Relaxed structures from a DFT study of interstitial H in amorphous In-Sn-Zn oxide (In:Sn:Zn = 3:1:2)

They can include metastable forms and reference structures, such as a clean host or a free molecule. Learned potentials proposed many of the starting structures, and made any amorphous part.

A periodic cell (HIn30O85Sn10Zn20, charge -1), relaxed in r2SCAN:
146
Lattice="12.2497 0 0 0 12.2497 0 0 0 12.2497" pbc="T T T"
In 4.18 0.166 0.007
In 2.149 6.29 0.116
In 11.377 6.439 0.225
O 2.327 8.436 0.168
O 5.334 8.529 0.249
O 9.38 5.829 0.29
O 9.882 11.174 0.414
In 5.292 6.32 0.658
In 7.47 12.19 0.724
O 8.9 1.521 0.793
In 9.584 3.581 0.809
O 5.467 4.107 0.793
O 8.094 8.559 0.95
Sn 9.946 9.266 1.146
O 2.501 11.528 1.281
O 5.516 11.42 1.418
O 4.233 1.577 1.491
In 3.514 3.48 1.534
O 1.457 2.517 1.551
O 0.574 5.587 1.589
In 10.621 0.777 1.721
O 3.52 5.923 1.665
Zn 8.514 6.624 1.937
O 10.726 7.554 1.93
In 2.011 9.582 1.869
Zn 5.417 9.565 1.88
O 12.22 11.794 2.193
O 11.021 2.86 2.298
O 6.525 6.255 2.322
Zn 6.672 4.185 2.376
O 8.582 4.393 2.468
In 1.612 0.72 2.774
Sn 0.486 3.923 2.781
O 3.772 9.118 2.868
O 7.443 12.195 2.94
O 9.74 10.007 3.025
In 5.288 0.584 3.078
O 0.551 9.231 3.337
O 5.91 2.67 3.399
O 2.651 4.089 3.433
Zn 11.717 7.489 3.526
O 6.407 9.125 3.648
In 3.175 6.111 3.679
Zn 7.949 10.352 3.767
O 10.269 0.541 3.919
O 3.309 1.047 3.997
O 8.784 6.883 3.956
In 11.446 10.897 3.967
O 0.783 2.323 4.096
O 1.278 6.668 4.189
In 6.69 7.056 4.27
O 11.479 4.579 4.403
In 9.246 4.831 4.433
Zn 8.403 0.624 4.526
Sn 4.637 9.305 4.728
O 4.994 11.388 4.747
In 11.065 2.298 4.805
O 4.573 7.188 4.761
O 0.945 11.876 4.755
O 6.847 4.954 4.909
Zn 1.588 8.438 4.901
O 9.07 2.811 5.236
In 2.543 2.57 5.309
Sn 6.15 3.101 5.289
Zn 2.996 11.778 5.264
O 11.251 7.592 5.411
O 2.806 9.799 5.377
O 8.057 11.071 5.606
O 6.872 1.243 5.786
Zn 0.367 5.783 5.795
Zn 9.312 7.554 5.945
O 11.136 10.787 6.15
O 4.391 3.192 6.198
O 1.955 4.391 6.198
O 9.203 5.587 6.45
O 7.285 7.701 6.353
In 6.103 11.577 6.576
O 2.375 0.752 6.74
O 12.021 1.912 6.669
Sn 0.481 12.119 6.72
O 1.562 7.709 6.82
O 4.974 9.556 6.775
In 11.912 8.894 6.928
Zn 3.62 5.051 7
In 7.129 5.655 7.014
In 8.403 2.121 7.21
O 6.824 3.52 7.188
Zn 2.958 9.216 7.354
In 9.246 10.827 7.416
O 9.785 0.616 7.451
O 1.186 10.35 7.467
O 5.109 6.002 7.618
O 9.812 8.704 7.618
O 12.173 5.48 7.761
Zn 6.452 8.794 7.835
Zn 10.273 5.135 7.925
Zn 1.232 3.916 7.954
O 4.975 0.348 8.214
O 7.203 10.681 8.213
In 5.384 2.463 8.377
O 9.771 3.271 8.481
Sn 11.169 1.782 8.562
O 0.258 0.293 8.745
O 2.559 5.276 8.746
O 3.264 2.619 8.774
In 1.335 6.937 8.866
In 2.736 0.625 8.954
O 7.278 1.5 9.011
O 7.49 5.6 9.039
O 12.13 8.456 9.031
O 2.649 8.641 9.271
H 2.592 11.174 9.343
Zn 1.152 10.087 9.448
O 0.3 3.091 9.491
O 10.06 10.515 9.541
In 5.54 6.218 9.646
O 5.766 8.422 9.722
Sn 10.271 8.488 9.703
O 10.273 6.085 9.75
In 6.311 11.849 9.828
O 5.414 3.886 10.021
Zn 11.72 4.772 10.145
O 10.101 1.141 10.179
Zn 8.592 2.318 10.167
In 3.377 4.117 10.235
O 8.465 7.934 10.226
Sn 8.499 5.773 10.714
O 4.5 10.977 10.78
O 0.634 6.261 10.898
In 3.88 8.952 10.92
Sn 10.859 11.714 10.934
O 3.968 6.323 11.094
O 0.32 10.681 11.053
O 2.419 1.108 11.156
O 8.179 3.77 11.331
O 7.378 10.735 11.34
Sn 7.064 8.736 11.406
O 6.786 6.519 11.487
O 6.166 1.063 11.559
Zn 6.257 3.03 11.622
In 0.778 2.604 11.741
O 10.797 8.434 11.706
O 11.351 3.974 11.898
O 2.385 4.083 11.978
O 11.893 0.861 12.113
Zn 1.292 11.958 12.072

A periodic cell (HIn30O85Sn10Zn20, charge -1), relaxed in HSE06:
146
Lattice="12.2497 0 0 0 12.2497 0 0 0 12.2497" pbc="T T T"
In 4.173 0.164 0.007
In 2.154 6.284 0.105
In 11.381 6.475 0.231
O 2.344 8.432 0.176
O 5.345 8.518 0.248
O 9.406 5.824 0.292
O 9.898 11.163 0.411
In 5.298 6.307 0.661
In 7.448 12.201 0.725
O 8.9 1.509 0.792
In 9.592 3.576 0.816
O 5.457 4.103 0.821
O 8.103 8.555 0.944
Sn 9.938 9.271 1.146
O 2.484 11.527 1.276
O 5.507 11.43 1.42
O 4.234 1.58 1.481
O 1.453 2.516 1.544
In 3.499 3.47 1.519
O 0.566 5.575 1.569
In 10.617 0.779 1.717
O 3.518 5.951 1.652
Zn 8.507 6.606 1.939
O 10.744 7.584 1.923
In 2.029 9.582 1.867
Zn 5.419 9.567 1.879
O 12.21 11.818 2.209
O 11.023 2.853 2.293
O 6.519 6.247 2.33
Zn 6.669 4.176 2.403
O 8.585 4.383 2.467
In 1.599 0.727 2.767
Sn 0.477 3.921 2.761
O 3.778 9.16 2.877
O 7.432 12.188 2.929
O 9.748 10.012 3.019
In 5.276 0.584 3.073
O 0.571 9.254 3.331
O 5.933 2.64 3.422
O 2.631 4.107 3.395
Zn 11.722 7.526 3.53
In 3.164 6.117 3.655
O 6.406 9.116 3.662
Zn 7.949 10.354 3.77
O 10.26 0.549 3.91
O 3.292 1.046 3.977
O 8.768 6.858 3.957
In 11.444 10.911 3.964
O 0.779 2.334 4.081
O 1.287 6.688 4.189
In 6.681 7.042 4.278
O 11.473 4.577 4.375
In 9.24 4.822 4.438
Zn 8.391 0.628 4.513
O 4.562 7.196 4.726
Sn 4.645 9.315 4.728
In 11.064 2.297 4.783
O 4.999 11.4 4.753
O 0.941 11.878 4.755
O 6.836 4.934 4.926
Zn 1.591 8.456 4.907
O 9.087 2.818 5.247
In 2.53 2.57 5.29
Sn 6.138 3.09 5.304
Zn 2.995 11.784 5.257
O 11.24 7.624 5.41
O 2.825 9.803 5.386
O 8.053 11.076 5.611
O 6.885 1.251 5.8
Zn 0.363 5.782 5.771
Zn 9.304 7.539 5.954
O 4.366 3.221 6.134
O 11.138 10.796 6.143
O 1.935 4.37 6.195
O 7.274 7.669 6.357
O 9.187 5.576 6.453
O 11.988 1.88 6.644
In 6.112 11.581 6.577
O 2.368 0.768 6.726
Sn 0.482 12.121 6.706
O 1.543 7.734 6.83
O 4.989 9.558 6.76
In 11.895 8.903 6.935
Zn 3.624 4.991 7.023
In 7.12 5.636 7.028
In 8.407 2.121 7.21
O 6.803 3.499 7.203
Zn 2.949 9.219 7.357
In 9.242 10.836 7.412
O 9.767 0.61 7.473
O 1.169 10.354 7.459
O 9.803 8.727 7.631
O 12.153 5.516 7.734
O 5.109 5.966 7.651
Zn 6.455 8.796 7.831
Zn 1.175 3.958 7.939
Zn 10.261 5.134 7.935
O 5.016 0.347 8.216
O 7.207 10.681 8.214
Sn 11.174 1.769 8.546
In 5.44 2.443 8.452
O 9.78 3.252 8.47
O 0.285 0.313 8.715
O 3.339 2.608 8.791
O 2.526 5.27 8.753
In 2.731 0.647 8.931
In 1.319 6.944 8.858
O 7.308 1.497 9.037
O 12.107 8.445 9.028
O 7.498 5.607 9.052
O 2.643 8.642 9.285
H 2.649 11.196 9.291
Zn 1.149 10.089 9.432
O 0.289 3.092 9.467
O 10.056 10.528 9.556
In 5.558 6.215 9.661
O 5.777 8.412 9.736
Sn 10.262 8.519 9.712
O 10.267 6.051 9.765
In 6.311 11.83 9.835
O 5.418 3.893 10.056
O 10.141 1.137 10.175
Zn 8.637 2.324 10.171
In 3.381 4.126 10.223
Zn 11.712 4.756 10.185
O 8.479 7.93 10.247
Sn 8.507 5.77 10.726
O 4.502 10.967 10.799
O 0.627 6.266 10.912
In 3.887 8.948 10.924
Sn 10.86 11.713 10.948
O 0.318 10.698 11.025
O 2.414 1.108 11.147
O 3.98 6.31 11.093
O 8.193 3.771 11.34
Sn 7.068 8.727 11.413
O 7.365 10.725 11.356
O 6.8 6.514 11.5
O 6.158 1.056 11.56
Zn 6.265 3.034 11.647
In 0.781 2.586 11.741
O 10.79 8.451 11.705
O 11.355 3.919 11.905
O 2.392 4.072 11.962
O 11.894 0.851 12.12
Zn 1.294 11.958 12.058

A periodic cell (HIn30O85Sn10Zn20, charge -1), relaxed in r2SCAN:
146
Lattice="12.2497 0 0 0 12.2497 0 0 0 12.2497" pbc="T T T"
In 2.125 6.288 0.136
In 11.311 6.413 0.202
O 2.265 8.461 0.261
O 9.264 5.883 0.354
O 5.366 8.541 0.366
O 9.983 11.165 0.389
O 8.931 1.48 0.669
In 7.491 12.179 0.702
In 9.444 3.613 0.807
In 5.27 6.323 0.755
O 5.477 4.121 0.889
O 8.1 8.559 0.965
O 2.462 11.629 1.036
Sn 9.954 9.252 1.128
O 5.508 11.447 1.346
O 4.213 1.609 1.396
O 1.471 2.553 1.499
In 3.477 3.529 1.479
O 0.537 5.499 1.482
In 10.655 0.768 1.677
O 3.484 5.905 1.741
In 1.889 9.749 1.839
O 11.133 2.877 1.86
O 10.795 7.587 1.918
Zn 5.375 9.626 1.938
Zn 8.48 6.676 2.006
O 0.02 11.773 2.269
O 6.521 6.253 2.394
Zn 6.652 4.197 2.487
In 1.634 0.769 2.564
O 8.566 4.285 2.551
Sn 0.391 3.927 2.789
O 3.68 9.454 2.922
O 7.411 12.173 2.887
In 5.258 0.603 2.992
O 9.688 9.996 2.982
O 5.999 2.571 3.414
O 2.546 4.04 3.383
O 0.542 9.328 3.434
Zn 11.761 7.455 3.529
O 6.369 9.138 3.681
O 10.162 0.532 3.769
In 3.146 5.992 3.808
Zn 7.929 10.364 3.758
O 3.204 1.004 3.883
O 0.625 2.335 4.045
O 8.751 6.828 3.998
In 11.331 10.887 3.999
O 11.466 4.848 4.168
O 1.337 6.822 4.187
In 6.652 7.043 4.339
Zn 8.352 0.714 4.423
In 9.322 4.733 4.464
O 4.517 7.269 4.719
Sn 4.601 9.374 4.744
O 5.071 11.468 4.759
O 6.822 4.899 4.941
Zn 1.653 8.562 4.933
O 0.294 0.007 5.114
In 11.212 1.722 5.224
In 2.397 2.616 5.219
O 9.306 2.736 5.294
Sn 6.114 3.055 5.314
Zn 3.184 11.9 5.266
O 11.226 7.36 5.419
O 2.79 9.999 5.516
Zn 0.299 5.751 5.648
O 8.098 11.092 5.591
O 6.976 1.259 5.81
O 4.271 3.348 5.839
Zn 9.267 7.443 5.948
O 1.946 4.585 6.03
O 10.972 10.352 6.062
O 7.252 7.632 6.399
O 9.136 5.482 6.482
O 2.369 0.758 6.585
In 6.216 11.575 6.574
O 5.051 9.557 6.771
O 12.171 2.642 6.903
O 1.63 7.981 6.901
In 11.819 8.641 6.926
Sn 0.707 11.486 6.903
Zn 3.635 4.828 7.086
In 7.067 5.601 7.075
O 10.13 0.677 7.208
In 8.543 2.134 7.21
O 6.798 3.45 7.22
In 9.331 10.786 7.363
Zn 3.162 9.26 7.518
Zn 1.058 4.012 7.731
O 5.052 5.925 7.695
O 9.755 8.533 7.678
O 12.123 5.632 7.785
Zn 10.238 5.107 7.941
Zn 6.485 8.735 7.898
O 5.127 0.345 8.241
O 7.31 10.633 8.204
O 3.518 2.668 8.365
In 2.843 0.726 8.646
Sn 11.387 1.838 8.573
In 5.63 2.431 8.633
O 9.836 3.25 8.589
O 0.518 0.379 8.671
O 2.478 5.099 8.781
O 2.823 10.885 8.79
In 1.399 6.871 8.853
O 7.501 1.436 9.021
O 12.168 8.468 9.028
O 7.382 5.469 9.117
O 2.701 8.433 9.38
O 10.143 10.482 9.488
H 3.559 10.837 9.525
O 0.438 3.132 9.684
In 5.393 6.064 9.743
O 10.212 6.141 9.738
Sn 10.257 8.418 9.692
Zn 1.26 9.805 9.653
O 5.765 8.365 9.751
In 6.419 11.77 9.812
Zn 11.779 4.89 10.008
O 10.227 1.059 10.061
In 3.042 3.577 10.142
Zn 8.776 2.327 10.224
O 5.186 3.808 10.205
O 8.436 7.916 10.26
Sn 8.447 5.776 10.74
O 4.477 10.85 10.699
O 2.788 1.191 10.789
O 0.612 6.32 10.897
Sn 10.938 11.667 10.911
O 0.46 10.769 11.039
In 3.896 8.769 11.057
O 3.954 6.518 11.231
O 8.108 3.745 11.334
Sn 7.038 8.684 11.438
O 7.397 10.693 11.36
O 6.189 1.039 11.48
O 6.723 6.489 11.526
Zn 1.466 0.014 11.701
Zn 6.215 3.026 11.721
O 11.067 4.196 11.717
O 10.806 8.446 11.679
O 2.323 4.111 11.94
In 0.405 2.901 11.964
In 4.253 0.161 12.148
O 11.984 0.901 12.061

A periodic cell (HIn30O85Sn10Zn20, charge -1), relaxed in HSE06:
146
Lattice="12.2497 0 0 0 12.2497 0 0 0 12.2497" pbc="T T T"
In 2.147 6.264 0.136
In 11.379 6.44 0.214
O 9.377 5.842 0.314
O 2.324 8.418 0.259
O 5.37 8.488 0.311
O 9.934 11.135 0.374
O 8.88 1.47 0.69
In 5.304 6.252 0.678
In 7.418 12.197 0.691
In 9.54 3.579 0.786
O 5.47 4.062 0.85
O 8.115 8.528 0.943
Sn 9.953 9.243 1.119
O 2.46 11.532 1.236
O 5.464 11.418 1.349
O 4.152 1.549 1.442
O 1.421 2.535 1.501
In 3.486 3.477 1.504
O 0.593 5.564 1.525
In 10.601 0.78 1.696
O 3.527 5.919 1.679
O 10.866 7.63 1.893
In 1.971 9.618 1.913
Zn 5.389 9.575 1.915
Zn 8.475 6.573 1.96
O 10.995 2.852 2.123
O 6.502 6.227 2.349
O 12.223 11.836 2.279
Zn 6.643 4.159 2.474
O 8.555 4.321 2.478
In 1.588 0.782 2.692
Sn 0.367 3.91 2.717
O 3.737 9.306 2.943
O 7.366 12.185 2.873
In 5.226 0.575 3.01
O 9.689 9.987 2.969
O 5.885 2.59 3.432
O 2.625 4.063 3.375
O 0.568 9.349 3.446
Zn 11.803 7.425 3.516
In 3.165 6.052 3.71
O 6.381 9.128 3.681
O 10.135 0.494 3.796
Zn 7.931 10.372 3.751
O 8.744 6.774 3.947
O 3.192 1.01 3.966
In 11.323 10.888 3.988
O 0.662 2.397 4.062
O 11.51 4.919 4.103
O 1.392 6.857 4.215
In 6.657 7.024 4.29
Zn 8.328 0.715 4.411
In 9.382 4.711 4.39
O 4.539 7.247 4.722
Sn 4.63 9.36 4.763
O 5.076 11.459 4.77
O 6.729 4.896 4.923
Zn 1.653 8.603 4.974
O 0.302 0.03 5.077
In 11.21 1.744 5.159
In 2.416 2.64 5.242
O 9.314 2.751 5.25
Sn 6.057 3.061 5.323
O 11.226 7.413 5.391
Zn 3.258 11.961 5.422
O 2.837 10.028 5.51
Zn 0.321 5.763 5.632
O 8.08 11.096 5.589
O 6.964 1.288 5.775
Zn 9.281 7.418 5.892
O 1.969 4.565 6.041
O 4.275 3.204 6.085
O 10.971 10.386 6.063
O 7.283 7.617 6.346
O 9.166 5.456 6.414
In 6.235 11.59 6.578
O 2.336 0.803 6.702
O 5.06 9.549 6.775
O 12.115 2.639 6.86
O 1.6 8.059 6.922
In 11.783 8.665 6.918
Sn 0.73 11.512 6.861
Zn 3.638 4.967 7.001
In 7.111 5.581 7.01
O 10.049 0.688 7.193
In 8.507 2.16 7.164
O 6.794 3.454 7.207
In 9.325 10.808 7.352
Zn 3.148 9.339 7.53
Zn 1.026 4.014 7.739
O 12.139 5.675 7.691
O 5.111 5.939 7.664
O 9.757 8.539 7.688
Zn 6.549 8.762 7.835
Zn 10.264 5.138 7.914
O 5.17 0.31 8.185
O 7.327 10.631 8.203
Sn 11.297 1.841 8.502
O 9.794 3.268 8.536
O 0.387 0.358 8.65
In 5.558 2.387 8.551
O 2.471 5.192 8.678
O 3.484 2.603 8.772
In 1.346 6.917 8.833
O 2.773 10.984 8.835
In 2.513 0.83 8.878
O 7.458 1.455 9.003
O 7.525 5.604 9.037
O 12.151 8.498 9.02
O 2.685 8.473 9.387
O 10.095 10.504 9.485
O 0.377 3.112 9.567
Zn 1.234 9.866 9.631
H 3.509 10.923 9.553
In 5.58 6.188 9.664
O 5.802 8.39 9.748
Sn 10.263 8.468 9.696
O 10.28 6.083 9.757
In 6.385 11.791 9.794
O 10.2 1.082 10.037
Zn 8.747 2.352 10.149
O 5.425 3.917 10.092
Zn 11.755 4.8 10.142
In 3.357 4.113 10.168
O 8.477 7.915 10.282
Sn 8.516 5.775 10.724
O 4.43 10.867 10.722
O 0.656 6.286 10.891
Sn 10.859 11.693 10.908
O 2.425 1.039 11.049
In 3.91 8.775 11.025
O 0.323 10.7 11.039
O 3.983 6.356 11.111
O 8.189 3.766 11.319
Sn 7.069 8.695 11.435
O 7.344 10.705 11.352
O 6.104 1.035 11.482
O 6.79 6.48 11.506
In 0.705 2.649 11.732
Zn 6.274 3.028 11.657
O 10.802 8.427 11.67
O 11.303 4.014 11.866
O 2.41 4.057 11.93
O 11.876 0.86 12.094
Zn 1.271 11.992 12.05
In 4.149 0.138 12.181

A periodic cell (In30O85Sn10Zn20), relaxed in r2SCAN:
145
Lattice="12.2497 0 0 0 12.2497 0 0 0 12.2497" pbc="T T T"
In 2.136 6.317 0.052
In 11.307 6.418 0.203
O 2.287 8.492 0.167
O 9.241 5.917 0.33
O 5.358 8.643 0.303
O 10.041 11.212 0.357
O 8.951 1.515 0.725
In 5.247 6.394 0.695
In 7.523 12.229 0.687
In 9.428 3.636 0.8
O 5.446 4.142 0.833
O 8.121 8.654 0.95
O 2.537 11.559 0.979
Sn 10.002 9.308 1.099
O 5.536 11.503 1.331
In 3.476 3.584 1.445
O 4.013 1.561 1.481
O 1.46 2.64 1.495
O 0.565 5.534 1.464
In 10.737 0.815 1.636
O 3.468 5.953 1.671
In 1.945 9.718 1.789
O 11.133 2.931 1.868
O 10.775 7.609 1.894
Zn 5.434 9.666 1.924
Zn 8.463 6.754 1.954
O 6.497 6.305 2.332
O 0.167 11.922 2.26
In 1.889 0.828 2.425
Zn 6.623 4.246 2.431
O 8.528 4.286 2.536
Sn 0.406 3.962 2.786
O 3.724 9.44 2.88
O 7.439 12.172 2.892
In 5.284 0.606 3.016
O 9.815 10.04 2.995
O 5.916 2.619 3.365
O 2.621 4.082 3.386
O 0.566 9.359 3.376
Zn 11.755 7.495 3.484
In 3.141 6.067 3.723
O 6.399 9.183 3.672
Zn 8.014 10.362 3.733
O 10.245 0.547 3.75
O 8.721 6.854 3.943
In 11.492 10.981 3.929
O 3.24 1.017 3.98
O 0.673 2.412 4.075
O 11.465 4.88 4.163
O 1.314 6.838 4.173
In 6.63 7.072 4.292
Zn 8.428 0.738 4.376
In 9.315 4.772 4.414
O 4.503 7.298 4.691
Sn 4.592 9.397 4.721
O 5.081 11.469 4.756
O 6.753 4.938 4.896
Zn 1.635 8.578 4.91
O 0.328 0.042 5.158
In 11.241 1.808 5.171
In 2.447 2.63 5.23
O 9.334 2.77 5.25
Sn 6.096 3.078 5.264
O 11.164 7.469 5.335
Zn 3.184 11.911 5.351
O 2.756 10.012 5.461
Zn 0.312 5.752 5.615
O 8.283 11.076 5.572
O 7.001 1.269 5.72
Zn 9.222 7.496 5.887
O 4.306 3.25 6.027
O 1.951 4.567 6.031
O 9.119 5.527 6.424
O 7.236 7.667 6.358
In 6.341 11.534 6.483
O 11.5 10.474 6.616
O 2.386 0.744 6.725
O 5.026 9.567 6.747
O 1.64 7.923 6.874
O 12.213 2.486 6.959
Zn 3.611 4.941 7.014
In 7.052 5.636 7.035
In 11.83 8.465 6.982
In 8.514 2.152 7.146
Sn 0.687 11.872 7.062
O 10.064 0.705 7.217
O 6.821 3.481 7.154
In 9.445 10.817 7.423
Zn 3.124 9.249 7.455
O 5.035 5.987 7.649
O 9.761 8.563 7.641
Zn 1.026 3.97 7.713
O 12.123 5.655 7.685
Zn 10.219 5.162 7.889
Zn 6.483 8.767 7.872
O 5.211 0.247 8.094
O 7.375 10.639 8.159
O 2.038 10.809 8.203
O 3.482 2.331 8.486
In 5.553 2.453 8.473
O 9.761 3.312 8.542
Sn 11.25 1.895 8.636
O 2.485 5.014 8.74
O 0.118 0.256 8.883
In 3.207 0.254 8.861
In 1.467 6.836 8.857
O 7.415 1.479 8.961
O 7.36 5.516 9.083
O 12.173 8.395 9.058
O 2.709 8.503 9.325
O 10.111 10.477 9.523
O 0.353 3.163 9.665
In 5.368 6.068 9.706
O 10.192 6.153 9.688
Sn 10.258 8.429 9.69
O 5.774 8.451 9.729
Zn 1.205 9.753 9.718
In 6.469 11.809 9.744
Zn 11.73 4.915 9.996
O 10.076 1.118 10.12
In 3.012 3.441 10.098
O 5.155 3.835 10.096
Zn 8.637 2.378 10.184
O 8.434 7.939 10.232
O 4.357 11.059 10.463
Sn 8.428 5.81 10.713
O 2.75 1.127 10.835
O 0.615 6.311 10.847
Sn 10.976 11.735 10.826
In 3.929 8.902 10.954
O 0.428 10.717 11.111
O 3.954 6.597 11.165
O 8.078 3.797 11.324
O 7.361 10.752 11.335
Sn 7.054 8.733 11.41
O 6.188 1.097 11.487
O 6.713 6.546 11.495
Zn 6.179 3.091 11.624
O 11.057 4.243 11.729
O 10.809 8.428 11.665
Zn 1.447 12.214 11.731
In 0.406 2.955 11.95
O 2.337 4.119 11.872
O 12.004 0.952 11.999
In 4.281 0.19 12.132
